Relaxed point defects in LuSc2NaIn2Se6 (Cmcm)

Each is one defect in a periodic cell, named by the atoms that it adds and removes. Nearby atoms may have rearranged, and its site needn't be the most stable one. Unless it was free, the lattice is the bulk crystal's, which may come from another functional.

Sc in place of one Na atom (In12Lu6Na5Sc13Se36, charge +2), loosely relaxed in r2SCAN+rVV10:
72
Lattice="-11.7864 0 0 -5.8932 10.2461 0 0 0 -14.9215" pbc="T T T"
Lu -11.78 0.002 -14.854
Sc -9.799 3.418 -14.862
Sc -1.987 3.407 -14.873
Lu -11.783 6.82 -14.871
Sc -7.842 6.844 -14.897
Sc -15.719 6.854 -14.901
Se -7.865 2.216 -13.388
Se -3.919 2.219 -13.392
Se -5.891 5.759 -13.374
Se -7.897 9.05 -13.361
Se -15.668 9.052 -13.35
Se -11.783 9.205 -13.404
Se -11.788 2.429 -13.165
Se -13.688 5.584 -13.161
Se -9.907 5.577 -13.139
In -9.737 1.062 -11.197
In -2.033 1.058 -11.195
Na -5.884 1.154 -11.19
In -7.688 4.466 -11.192
In -4.067 4.461 -11.192
Sc -11.788 4.56 -11.165
Na -5.875 7.96 -11.189
In -13.65 8.078 -11.194
In -9.881 8.084 -11.193
Se -11.776 2.44 -9.228
Se -13.681 5.607 -9.218
Se -9.89 5.604 -9.227
Se -7.867 2.22 -8.993
Se -3.914 2.225 -8.992
Se -5.881 5.761 -9.011
Se -15.662 9.061 -9.033
Se -7.9 9.06 -9.017
Se -11.776 9.207 -8.976
Sc -9.802 3.42 -7.519
Sc -1.98 3.408 -7.517
Lu -11.778 6.831 -7.498
Sc -7.844 6.839 -7.495
Sc -15.726 6.857 -7.477
Lu -5.883 10.227 -7.521
Sc -3.916 0.007 -7.434
Lu -5.893 3.408 -7.437
Sc -13.761 10.235 -7.445
Se -9.826 1.196 -5.974
Se -1.939 1.191 -5.966
Se -11.784 4.465 -6.002
Se -7.923 4.618 -5.972
Se -3.851 4.619 -5.975
Se -5.896 7.92 -5.96
Se -13.778 7.96 -5.951
Se -9.773 7.959 -5.956
Se -5.896 1.065 -5.864
Na -11.778 2.291 -3.73
In -7.875 2.307 -3.731
In -3.936 2.297 -3.735
In -13.678 5.675 -3.731
In -9.905 5.669 -3.731
Na -5.895 5.704 -3.731
In -15.764 9.126 -3.736
Na -11.786 9.075 -3.731
In -7.833 9.124 -3.724
Se -5.891 1.062 -1.597
Se -9.827 1.196 -1.492
Se -1.941 1.193 -1.5
Se -11.78 4.466 -1.459
Se -7.922 4.62 -1.49
Se -3.858 4.623 -1.493
Se -5.89 7.924 -1.494
Se -13.776 7.962 -1.508
Se -9.786 7.962 -1.501
Sc -3.913 0.004 -0.025
Lu -5.892 3.406 -0.026
Sc -13.767 10.235 -0.019

Sc in place of one Na atom (In12Lu6Na5Sc13Se36, charge +1, atomic moments summing to 0.7 μB), relaxed in r2SCAN+rVV10:
72
Lattice="-11.7864 0 0 -5.8932 10.2461 0 0 0 -14.9215" pbc="T T T"
Lu -11.782 0.019 -14.862
Sc -9.805 3.407 -14.89
Sc -1.987 3.405 -14.898
Sc -15.691 6.834 -14.887
Lu -11.795 6.82 -14.897
Sc -7.857 6.834 -14.893
Se -7.872 2.217 -13.4
Se -3.919 2.219 -13.393
Se -5.89 5.758 -13.372
Se -15.668 9.063 -13.356
Se -7.896 9.057 -13.363
Se -11.787 9.197 -13.405
Se -11.804 2.416 -13.259
Se -13.716 5.587 -13.259
Se -9.861 5.6 -13.229
Na -5.915 1.132 -11.19
In -1.996 1.085 -11.191
In -9.813 1.166 -11.194
In -7.732 4.452 -11.19
In -4.029 4.481 -11.191
Sc -11.621 4.628 -11.182
In -13.607 7.943 -11.191
In -9.917 8.039 -11.192
Na -5.864 7.977 -11.191
Se -11.791 2.424 -9.125
Se -13.712 5.6 -9.123
Se -9.857 5.615 -9.149
Se -7.873 2.225 -8.982
Se -3.917 2.224 -8.991
Se -5.882 5.766 -9.01
Se -15.664 9.07 -9.027
Se -7.898 9.067 -9.017
Se -11.779 9.205 -8.975
Lu -11.78 0.017 -7.517
Sc -9.805 3.409 -7.487
Sc -1.983 3.409 -7.494
Sc -15.69 6.838 -7.491
Lu -11.793 6.827 -7.481
Sc -7.858 6.835 -7.494
Sc -3.913 0.008 -7.43
Lu -5.888 3.412 -7.434
Sc -13.765 10.237 -7.444
Se -11.784 4.466 -5.965
Se -5.891 7.904 -5.968
Se -5.895 1.063 -5.869
Se -9.811 1.188 -5.939
Se -1.963 1.183 -5.933
Se -7.911 4.613 -5.95
Se -3.876 4.612 -5.938
Se -13.777 7.984 -5.928
Se -9.782 7.972 -5.944
Na -11.796 2.273 -3.73
In -7.854 2.305 -3.731
In -3.95 2.294 -3.733
In -13.693 5.682 -3.731
In -9.898 5.681 -3.734
Na -5.888 5.704 -3.73
In -15.776 9.12 -3.734
Na -11.78 9.087 -3.73
In -7.829 9.124 -3.727
Se -5.891 1.06 -1.592
Se -9.814 1.189 -1.52
Se -1.963 1.18 -1.525
Se -11.779 4.468 -1.497
Se -7.913 4.612 -1.509
Se -3.879 4.615 -1.526
Se -5.888 7.906 -1.492
Se -13.777 7.98 -1.531
Se -9.787 7.974 -1.515
Sc -3.915 0.004 -0.025
Lu -5.89 3.406 -0.029
Sc -13.77 10.232 -0.019

Sc in place of one In atom (In11Lu6Na6Sc13Se36, charge +1, atomic moments summing to 0.7 μB), loosely relaxed in r2SCAN+rVV10:
72
Lattice="-11.7864 0 0 -5.8932 10.2461 0 0 0 -14.9215" pbc="T T T"
Sc -7.874 0 -14.858
Sc -9.798 3.415 -14.859
Sc -15.66 6.842 -14.87
Sc -7.881 6.816 -14.852
Lu -5.912 3.404 -14.834
Lu -11.764 6.817 -14.847
Se -3.876 2.208 -13.382
Se -11.809 2.342 -13.392
Se -13.781 5.621 -13.36
Se -7.875 9.079 -13.381
Se -11.775 9.202 -13.351
Se -15.698 9.057 -13.348
Se -7.904 2.305 -13.185
Se -9.767 5.598 -13.192
Se -5.986 5.702 -13.153
In -9.979 1.081 -11.193
Na -5.851 1.144 -11.187
In -1.9 1.118 -11.188
In -3.89 4.44 -11.193
Na -11.883 4.525 -11.192
Sc -7.762 4.604 -11.175
In -13.675 7.949 -11.189
In -9.834 8.007 -11.196
Na -5.888 8.06 -11.192
Se -7.896 2.322 -9.198
Se -9.756 5.612 -9.187
Se -5.979 5.705 -9.222
Se -3.867 2.216 -8.996
Se -11.798 2.35 -8.995
Se -13.78 5.63 -9.026
Se -15.692 9.067 -9.037
Se -7.877 9.088 -8.998
Se -11.77 9.203 -9.03
Sc -3.908 0.002 -7.45
Sc -9.797 3.421 -7.527
Lu -5.902 3.402 -7.543
Sc -15.665 6.841 -7.518
Lu -11.765 6.817 -7.535
Sc -7.872 6.821 -7.529
Sc -13.764 10.242 -7.524
Lu -11.778 0.004 -7.445
Sc -1.972 3.401 -7.438
Se -5.931 1.077 -5.965
Se -9.749 1.19 -5.957
Se -7.876 4.589 -6.001
Se -3.933 4.61 -5.98
Se -5.881 7.839 -5.995
Se -13.772 8 -5.988
Se -9.783 7.968 -5.967
Se -1.983 1.165 -5.866
Se -11.758 4.505 -5.945
Na -11.762 2.289 -3.734
In -7.818 2.326 -3.727
In -4.022 2.318 -3.732
In -13.732 5.71 -3.723
In -9.836 5.673 -3.741
Na -5.908 5.668 -3.734
In -15.758 9.089 -3.742
Na -11.807 9.09 -3.729
In -7.805 9.057 -3.73
Se -1.982 1.167 -1.598
Se -5.924 1.077 -1.491
Se -9.753 1.188 -1.509
Se -11.757 4.5 -1.515
Se -7.879 4.592 -1.459
Se -3.946 4.61 -1.483
Se -5.886 7.833 -1.47
Se -13.769 8.004 -1.48
Se -9.788 7.971 -1.497
Sc -1.984 3.398 -0.024
Lu -17.673 10.243 -0.019
Sc -9.798 10.245 -0.009

In in place of one Se atom (In13Lu6Na6Sc12Se35, charge +1), loosely relaxed in r2SCAN+rVV10:
72
Lattice="-11.7864 0 0 -5.8932 10.2461 0 0 0 -14.9215" pbc="T T T"
Lu -11.784 6.859 -14.901
Se -11.664 2.441 -13.515
Se -15.643 9.083 -13.456
Se -3.976 2.276 -13.394
Se -13.778 5.649 -13.386
Se -9.758 5.556 -13.422
Se -5.905 5.789 -13.369
Se -7.891 9.089 -13.407
Se -11.84 9.282 -13.37
In -8.563 2.297 -12.735
In -10.482 0.764 -11.153
In -1.735 0.982 -11.166
Na -11.749 4.506 -11.211
In -3.906 4.494 -11.234
In -9.848 7.932 -11.234
In -13.675 7.982 -11.162
Na -5.904 7.97 -11.224
Na -5.586 1.046 -11.034
In -7.749 4.409 -10.835
Se -9.715 5.613 -9.055
Se -5.919 5.727 -9.057
Se -3.864 2.257 -8.956
Se -13.754 5.641 -9.017
Se -15.612 9.058 -8.976
Se -7.869 9.069 -9.012
Se -11.744 9.166 -8.995
Se -7.856 2.211 -8.928
Se -11.735 2.413 -8.946
Lu -11.752 0.011 -7.48
Sc -3.878 0.017 -7.45
Sc -15.653 6.831 -7.482
Lu -11.756 6.811 -7.493
Sc -7.839 6.839 -7.453
Sc -13.74 3.419 -7.435
Sc -9.762 3.407 -7.404
Lu -5.876 3.387 -7.425
Sc -13.714 10.227 -7.426
Se -5.853 1.034 -5.88
Se -9.761 1.159 -5.893
Se -1.952 1.17 -5.899
Se -11.757 4.503 -5.893
Se -7.855 4.618 -5.889
Se -3.887 4.61 -5.923
Se -5.86 7.896 -5.947
Se -13.74 7.976 -5.925
Se -9.763 7.999 -5.946
Na -11.809 2.261 -3.794
In -7.779 2.299 -3.772
In -13.774 5.749 -3.819
Na -5.883 5.716 -3.771
In -9.858 5.784 -3.818
In -15.778 9.11 -3.773
In -3.972 2.292 -3.735
Na -11.761 9.104 -3.708
In -7.819 9.118 -3.729
Se -9.767 1.186 -1.603
Se -1.989 1.207 -1.558
Se -11.906 4.578 -1.648
Se -7.857 4.656 -1.63
Se -5.887 7.909 -1.558
Se -13.746 8.011 -1.582
Se -5.913 1.114 -1.528
Se -3.957 4.591 -1.544
Se -9.805 8.05 -1.526
Sc -9.924 3.549 -0.354
Sc -13.78 10.185 -0.115
Lu -11.777 0.021 -0.028
Sc -3.921 0.046 -0.014
Sc -2.045 3.442 -0.025
Lu -5.949 3.47 -0.011
Sc -7.869 6.845 -0.005
Sc -3.932 6.837 -0.002

In in place of one Se atom (In13Lu6Na6Sc12Se35, charge +3), loosely relaxed in r2SCAN+rVV10:
72
Lattice="-11.7864 0 0 -5.8932 10.2461 0 0 0 -14.9215" pbc="T T T"
Sc -2.02 3.42 -14.912
Lu -11.795 6.857 -14.904
Sc -3.944 6.855 -14.865
Lu -17.668 10.234 -14.916
Se -3.971 2.251 -13.362
Se -11.646 2.373 -13.413
Se -9.781 5.537 -13.426
Se -13.784 5.643 -13.375
Se -15.646 9.13 -13.362
Se -7.898 9.068 -13.372
Se -11.844 9.264 -13.386
Se -5.934 5.742 -13.343
In -8.613 2.375 -12.869
In -1.908 1.135 -11.218
In -3.917 4.527 -11.22
Na -11.798 4.576 -11.241
In -13.64 7.944 -11.245
In -9.868 7.926 -11.219
Na -5.915 7.985 -11.248
Na -5.635 1.036 -11.043
In -7.738 4.515 -10.907
In -9.784 1.106 -10.614
Se -11.69 2.318 -9.064
Se -9.733 5.601 -9.064
Se -5.938 5.713 -9.081
Se -15.687 9.117 -9.096
Se -3.87 2.247 -8.996
Se -13.765 5.639 -9.033
Se -7.876 9.067 -9.041
Se -11.767 9.173 -9
Se -7.823 2.218 -8.933
Sc -1.969 3.407 -7.482
Sc -15.671 6.819 -7.518
Lu -11.759 6.818 -7.499
Sc -7.87 6.841 -7.472
Sc -9.776 10.244 -7.468
Sc -9.766 3.421 -7.394
Lu -5.85 3.392 -7.408
Sc -13.703 10.215 -7.406
Lu -5.907 10.224 -7.442
Se -3.859 4.622 -5.962
Se -5.857 7.861 -5.973
Se -13.784 7.968 -5.957
Se -5.857 1.037 -5.89
Se -9.77 1.152 -5.931
Se -1.971 1.184 -5.925
Se -11.772 4.473 -5.944
Se -7.854 4.606 -5.906
Se -9.77 7.996 -5.94
In -13.754 5.732 -3.862
Na -11.803 2.237 -3.803
In -7.799 2.286 -3.766
In -9.854 5.754 -3.831
In -15.82 9.119 -3.779
In -3.95 2.283 -3.717
Na -5.904 5.716 -3.741
Na -11.761 9.102 -3.73
In -7.812 9.116 -3.695
Se -11.941 4.569 -1.655
Se -9.778 1.173 -1.57
Se -7.88 4.6 -1.578
Se -13.793 7.969 -1.587
Se -5.929 1.105 -1.5
Se -1.98 1.196 -1.529
Se -3.908 4.61 -1.534
Se -5.891 7.886 -1.522
Se -9.808 8.031 -1.537
Sc -10.007 3.543 -0.369
Lu -5.861 3.483 -0.065
Sc -13.782 10.116 -0.147
Sc -3.906 0.017 -0.005
Sc -7.886 6.83 -0.003

In in place of one Se atom (In13Lu6Na6Sc12Se35, charge -1, atomic moments summing to 1.1 μB), loosely relaxed in r2SCAN+rVV10:
72
Lattice="-11.7864 0 0 -5.8932 10.2461 0 0 0 -14.9215" pbc="T T T"
Lu -5.949 3.412 -14.894
Sc -13.795 10.225 -14.908
Se -11.84 2.408 -13.482
Se -3.921 2.248 -13.413
Se -13.793 5.652 -13.405
Se -9.816 5.672 -13.417
Se -5.897 5.797 -13.402
Se -15.722 9.004 -13.443
Se -7.903 9.073 -13.41
Se -11.784 9.184 -13.386
In -8.057 2.184 -12.881
In -10.195 0.886 -11.365
In -7.761 4.594 -11.273
In -1.594 1.02 -11.183
Na -11.732 4.513 -11.199
In -3.936 4.473 -11.232
In -9.788 7.899 -11.204
In -13.672 8.006 -11.202
Na -5.891 7.999 -11.194
Na -5.654 1.058 -11.038
Se -3.874 2.248 -8.969
Se -9.773 5.643 -8.992
Se -13.764 5.653 -9.01
Se -5.891 5.749 -9.013
Se -15.653 9.074 -8.986
Se -7.877 9.072 -8.984
Se -11.762 9.172 -8.989
Se -7.894 2.244 -8.947
Se -11.767 2.407 -8.944
Lu -11.764 0.018 -7.464
Sc -7.853 0.014 -7.459
Lu -5.897 3.402 -7.456
Sc -15.68 6.838 -7.476
Lu -11.771 6.82 -7.46
Sc -7.852 6.82 -7.457
Sc -3.899 0.019 -7.447
Sc -9.778 3.426 -7.426
Sc -1.971 3.428 -7.434
Se -5.884 1.051 -5.893
Se -9.784 1.18 -5.887
Se -1.976 1.18 -5.891
Se -11.783 4.495 -5.879
Se -7.864 4.609 -5.877
Se -3.902 4.605 -5.91
Se -5.875 7.901 -5.923
Se -13.76 8.007 -5.914
Se -9.778 8.011 -5.917
In -13.745 5.736 -3.757
In -15.771 9.125 -3.754
Na -11.794 2.273 -3.738
In -7.811 2.294 -3.709
In -4.013 2.286 -3.722
In -9.879 5.74 -3.742
Na -5.904 5.694 -3.745
Na -11.789 9.105 -3.724
In -7.823 9.122 -3.741
Se -2.002 1.187 -1.588
Se -11.83 4.514 -1.597
Se -7.893 4.619 -1.573
Se -3.975 4.582 -1.568
Se -5.904 7.902 -1.583
Se -13.767 8.031 -1.578
Se -9.805 8.04 -1.565
Se -5.92 1.074 -1.534
Se -9.79 1.185 -1.544
Sc -2.031 3.432 -0.052
Sc -9.853 3.46 -0.074
Sc -3.935 0.033 -0.013
Lu -0.023 0.009 -0.026
Sc -15.705 6.832 -0.047
Lu -11.803 6.85 -0.02
Sc -7.885 6.84 -0.028

In in place of one Se atom (In13Lu6Na6Sc12Se35, charge -3), relaxed in r2SCAN+rVV10:
72
Lattice="-11.7864 0 0 -5.8932 10.2461 0 0 0 -14.9215" pbc="T T T"
Sc -9.798 3.415 -14.891
Sc -7.893 0.105 -14.778
Lu -5.985 3.385 -14.796
Se -3.856 2.23 -13.456
Se -11.885 2.413 -13.493
Se -13.798 5.661 -13.451
Se -9.89 5.702 -13.53
Se -5.866 5.832 -13.46
Se -11.741 9.122 -13.45
Se -15.737 9.007 -13.44
Se -7.902 9.063 -13.444
In -7.935 2.267 -12.813
In -10.089 0.967 -11.461
In -7.836 4.831 -11.484
In -4.036 4.407 -11.254
In -13.586 8.075 -11.25
In -1.517 1 -11.191
Na -11.729 4.51 -11.202
In -9.527 7.627 -11.211
Na -5.906 7.954 -11.186
Na -5.63 1.005 -11.113
Se -3.89 2.244 -8.96
Se -13.777 5.654 -9.001
Se -5.879 5.745 -8.96
Se -15.665 9.07 -8.972
Se -7.883 9.065 -8.952
Se -11.767 9.171 -8.965
Se -7.912 2.256 -8.913
Se -11.783 2.403 -8.92
Se -9.815 5.63 -8.894
Lu -11.765 0.014 -7.452
Sc -7.862 0.025 -7.461
Sc -15.686 6.835 -7.465
Sc -3.92 0.018 -7.438
Sc -9.789 3.414 -7.395
Lu -5.912 3.399 -7.447
Sc -1.984 3.435 -7.426
Lu -11.809 6.827 -7.433
Sc -7.856 6.803 -7.434
Se -5.892 1.054 -5.875
Se -9.805 1.176 -5.857
Se -1.99 1.179 -5.888
Se -3.912 4.597 -5.894
Se -5.884 7.899 -5.907
Se -13.778 8.027 -5.887
Se -9.791 8.013 -5.893
Se -11.813 4.494 -5.849
Se -7.864 4.6 -5.846
In -7.813 9.13 -3.765
Na -11.795 2.264 -3.727
In -4.036 2.295 -3.699
In -13.765 5.736 -3.683
In -9.875 5.704 -3.702
Na -5.904 5.683 -3.735
In -15.779 9.131 -3.727
Na -11.814 9.107 -3.726
In -7.817 2.291 -3.638
Se -1.999 1.171 -1.623
Se -11.832 4.477 -1.641
Se -7.877 4.6 -1.56
Se -4.006 4.577 -1.581
Se -5.908 7.909 -1.609
Se -9.797 8.035 -1.626
Se -13.792 8.098 -1.594
Se -5.922 1.086 -1.529
Se -9.808 1.185 -1.55
Sc -2.035 3.431 -0.104
Sc -15.692 6.844 -0.089
Sc -7.894 6.839 -0.07
Lu -11.844 6.857 -0.108
Sc -3.942 0.024 -0.031
Lu -0.019 0.014 -0.034

In in place of one Se atom (In13Lu6Na6Sc12Se35, charge +2, atomic moments summing to 0.5 μB), relaxed in r2SCAN+rVV10:
72
Lattice="-11.7864 0 0 -5.8932 10.2461 0 0 0 -14.9215" pbc="T T T"
Sc -3.903 0.031 -14.918
Sc -15.716 6.843 -14.89
Lu -11.786 6.862 -14.896
Se -11.656 2.423 -13.487
Se -3.955 2.26 -13.358
Se -9.761 5.535 -13.428
Se -13.771 5.648 -13.376
Se -5.91 5.767 -13.356
Se -15.648 9.107 -13.407
Se -7.879 9.081 -13.386
Se -11.835 9.267 -13.366
In -8.513 2.468 -12.805
In -1.77 1.067 -11.188
In -3.909 4.518 -11.226
Na -11.783 4.558 -11.208
In -9.849 7.931 -11.222
In -13.667 7.955 -11.19
Na -5.89 7.989 -11.234
In -10.22 0.924 -11.001
Na -5.656 1.043 -11.029
In -7.743 4.497 -10.818
Se -9.733 5.609 -9.053
Se -5.935 5.721 -9.068
Se -7.876 2.196 -8.965
Se -3.864 2.235 -9.002
Se -11.735 2.375 -8.968
Se -13.766 5.638 -9.015
Se -15.659 9.068 -9.015
Se -7.867 9.065 -9.029
Se -11.755 9.158 -9.005
Sc -3.883 0 -7.467
Sc -1.972 3.407 -7.453
Sc -15.668 6.822 -7.491
Lu -11.763 6.813 -7.49
Sc -7.859 6.837 -7.454
Sc -9.774 3.404 -7.403
Lu -5.879 3.366 -7.447
Lu -17.67 10.232 -7.441
Sc -13.727 10.215 -7.44
Se -5.866 1.028 -5.908
Se -9.764 1.155 -5.904
Se -1.974 1.171 -5.904
Se -11.774 4.49 -5.906
Se -7.857 4.595 -5.911
Se -3.899 4.597 -5.945
Se -5.867 7.868 -5.944
Se -13.766 7.97 -5.939
Se -9.771 7.996 -5.942
In -13.779 5.731 -3.856
Na -11.808 2.251 -3.798
In -7.771 2.29 -3.773
Na -5.894 5.702 -3.758
In -9.843 5.763 -3.829
In -15.791 9.11 -3.775
In -3.978 2.285 -3.737
Na -11.763 9.101 -3.725
In -7.818 9.114 -3.71
Se -11.919 4.582 -1.656
Se -9.755 1.181 -1.58
Se -7.851 4.63 -1.604
Se -13.766 7.994 -1.574
Se -5.915 1.107 -1.494
Se -1.985 1.204 -1.546
Se -3.923 4.605 -1.537
Se -5.878 7.897 -1.54
Se -9.803 8.042 -1.524
Sc -9.958 3.552 -0.379
Sc -13.771 10.145 -0.117
Lu -11.77 0.01 -0.023
Sc -2.025 3.432 -0.007
Lu -5.881 3.479 -0.037
Sc -7.866 6.839 -0.004

In in place of one Se atom (In13Lu6Na6Sc12Se35, charge -2, atomic moments summing to 0.5 μB), relaxed in r2SCAN+rVV10:
72
Lattice="-11.7864 0 0 -5.8932 10.2461 0 0 0 -14.9215" pbc="T T T"
Sc -7.909 0.053 -14.869
Lu -5.961 3.419 -14.871
Se -11.844 2.407 -13.478
Se -9.869 5.671 -13.506
Se -5.865 5.825 -13.46
Se -3.91 2.248 -13.424
Se -13.793 5.659 -13.423
Se -15.723 9.007 -13.446
Se -7.913 9.071 -13.434
Se -11.792 9.179 -13.414
In -8.004 2.297 -12.828
In -10.138 0.911 -11.406
In -7.801 4.889 -11.433
In -1.556 1.005 -11.179
Na -11.727 4.514 -11.188
In -3.97 4.459 -11.222
In -9.55 7.661 -11.197
In -13.603 8.006 -11.216
Na -5.894 7.966 -11.184
Na -5.598 0.992 -11.081
Se -3.885 2.243 -8.965
Se -13.771 5.647 -8.997
Se -5.879 5.745 -8.965
Se -15.658 9.068 -8.98
Se -7.881 9.063 -8.959
Se -11.766 9.161 -8.97
Se -7.903 2.248 -8.923
Se -11.778 2.397 -8.926
Se -9.814 5.625 -8.903
Lu -11.763 0.006 -7.459
Sc -7.856 0.018 -7.465
Sc -15.687 6.834 -7.462
Sc -3.915 0.012 -7.442
Sc -9.786 3.409 -7.402
Lu -5.904 3.398 -7.446
Sc -1.98 3.423 -7.425
Lu -11.802 6.822 -7.429
Sc -7.861 6.803 -7.436
Se -5.889 1.048 -5.883
Se -9.801 1.17 -5.871
Se -1.984 1.171 -5.894
Se -11.807 4.483 -5.855
Se -7.868 4.599 -5.852
Se -3.903 4.595 -5.897
Se -5.887 7.898 -5.909
Se -13.777 8.02 -5.893
Se -9.79 8.011 -5.897
In -15.78 9.124 -3.75
In -7.826 9.129 -3.754
Na -11.81 2.266 -3.731
In -7.819 2.285 -3.686
In -4.02 2.285 -3.718
In -13.752 5.739 -3.73
In -9.891 5.723 -3.732
Na -5.894 5.689 -3.744
Na -11.808 9.104 -3.729
Se -9.816 1.18 -1.568
Se -2.011 1.184 -1.588
Se -11.835 4.493 -1.618
Se -7.887 4.615 -1.581
Se -3.97 4.578 -1.581
Se -5.907 7.907 -1.6
Se -9.812 8.044 -1.59
Se -13.781 8.074 -1.591
Se -5.919 1.084 -1.547
Sc -2.025 3.436 -0.068
Sc -15.692 6.84 -0.078
Sc -7.89 6.848 -0.056
Lu -11.835 6.858 -0.063
Sc -3.953 0.036 -0.021
Lu -0.024 0.01 -0.026
Sc -9.819 3.428 -0.047

In in place of one Sc atom (In13Lu6Na6Sc11Se36, charge -2), relaxed in r2SCAN+rVV10:
72
Lattice="-11.7864 0 0 -5.8932 10.2461 0 0 0 -14.9215" pbc="T T T"
In -7.861 0.011 -14.898
Sc -1.983 3.415 -14.909
Se -3.911 2.231 -13.366
Se -13.769 5.662 -13.366
Se -9.81 5.669 -13.413
Se -5.902 5.728 -13.419
Se -7.867 9.05 -13.415
Se -11.795 2.362 -13.35
Se -7.919 2.4 -13.284
Se -15.883 8.941 -13.26
Se -11.65 9.122 -13.309
In -9.817 1.094 -11.27
In -7.857 4.684 -11.311
In -9.754 7.893 -11.334
In -13.696 8.027 -11.291
Na -5.913 1.136 -11.228
In -1.897 1.104 -11.18
Na -11.772 4.575 -11.176
In -3.969 4.562 -11.198
Na -5.977 7.918 -11.168
Se -7.875 2.244 -9.015
Se -3.899 2.24 -9.028
Se -11.777 2.352 -9.026
Se -13.772 5.667 -9.023
Se -9.801 5.65 -8.969
Se -5.877 5.768 -8.987
Se -15.676 9.065 -9.004
Se -7.876 9.066 -8.98
Se -11.761 9.187 -9.011
Lu -11.764 0.002 -7.468
Sc -3.911 0.011 -7.461
Sc -9.798 3.417 -7.467
Lu -5.889 3.411 -7.465
Sc -1.972 3.424 -7.483
Sc -15.687 6.844 -7.454
Lu -11.788 6.844 -7.462
Sc -7.864 6.817 -7.452
Sc -13.747 10.242 -7.468
Se -3.893 4.601 -5.951
Se -5.874 1.07 -5.913
Se -9.781 1.187 -5.927
Se -1.976 1.186 -5.944
Se -11.785 4.48 -5.938
Se -7.872 4.584 -5.899
Se -5.887 7.897 -5.899
Se -13.765 8.011 -5.901
Se -9.785 8.012 -5.904
Na -11.846 2.314 -3.751
In -9.891 5.679 -3.745
Na -5.872 5.676 -3.739
Na -11.805 9.112 -3.709
In -7.805 9.148 -3.741
In -15.727 9.168 -3.656
In -7.839 2.233 -3.64
In -3.9 2.317 -3.638
In -13.735 5.637 -3.623
Se -5.727 1.115 -1.656
Se -9.948 1.306 -1.627
Se -7.878 4.587 -1.578
Se -13.779 7.873 -1.639
Se -5.879 7.906 -1.576
Se -9.776 8.005 -1.576
Se -1.964 1.199 -1.531
Se -11.82 4.498 -1.545
Se -3.919 4.592 -1.52
Lu -11.761 0.015 -0.002
Sc -9.825 3.435 -0.007
Lu -5.91 3.381 -0.012
Sc -15.692 6.844 -0.003
Lu -11.788 6.839 -0.02
Sc -7.861 6.82 -0.026
Sc -9.772 10.245 -0.009
